CsY2H7 (Cmmm)

This crystal was derived from CsY2F7 (Cmmm; itself a constructed crystal) by replacing F by H.

How was it computed?
The geometry is from HSE06 (VASP, 520 eV cutoff) under symmetry constraints. Values from r2SCAN (VASP), the machine-learned potential SevenNet-l3i5 and PBEsol (Quantum ESPRESSO) follow a separate relaxation.

Computing times, on virtual CPUs of a shared Intel Xeon server
Method | k-points | One run
HSE06 (VASP) | 3×3×4 | not given
PBEsol (Quantum ESPRESSO) | 4×4×6 | 77 s on 2 CPUs
r2SCAN (VASP) | 4×4×6 | not given
TPSSh (VASP) | 3×3×3 | not given
SevenNet-l3i5 | n/a | under 1 s on 1 CPU
One run is the wall time to compute the 10-atom cell from scratch, at fixed geometry with those k-points, plus any analysis of its bands, orbitals and charges, which differs between methods. Semilocal runs correct the energies, forces and stresses of HSE06 (VASP) for a coarse k-mesh, and a single run's time leaves them out.

The HSE06 k-mesh is coarse, which can put its gap about 0.05 eV off.

Where are the atoms?
The crystal is orthorhombic (Cmmm). Its primitive cell in POSCAR format:
CsY2H7
1.0
3.3888 -5.7398 0
3.3888 5.7398 0
0 0 4.3388
H Y Cs
7 2 1
Direct
0.5 0.5 0.5
0.7003 0.2997 0
0.2997 0.7003 0
0.0288 0.3398 0.5
0.9712 0.6602 0.5
0.3398 0.0288 0.5
0.6602 0.9712 0.5
0.6903 0.3097 0.5
0.3097 0.6903 0.5
0 0 0

Y has 7 H at 2.17 to 2.18 Å.

What is known of its stability?
At 0 K, SevenNet-l3i5 finds it unstable, with imaginary vibration at the zone centre (down to 69i cm⁻¹).

What does the calculation predict?
Property | HSE06 | r2SCAN | SevenNet-l3i5 | PBEsol
Band gap (eV) | 3.46 | 2.75 | n/a | 2.00
Formation energy (eV/atom) | −0.468 | −0.497 | −0.310 | −0.413
Volume per atom (Å³) | 16.88 | 16.92 | 16.74 | 16.37
Bulk modulus (GPa) | n/a | n/a | 31 | n/a
Harmonic-mean electron mass (m_e) | n/a | n/a | n/a | 0.618
Harmonic-mean hole mass (m_e) | n/a | n/a | n/a | 0.60

In HSE06 the conduction edge is mainly Y d. AK13 in the program VASP disagrees on the harmonic-mean hole mass, giving 2.23 m_e.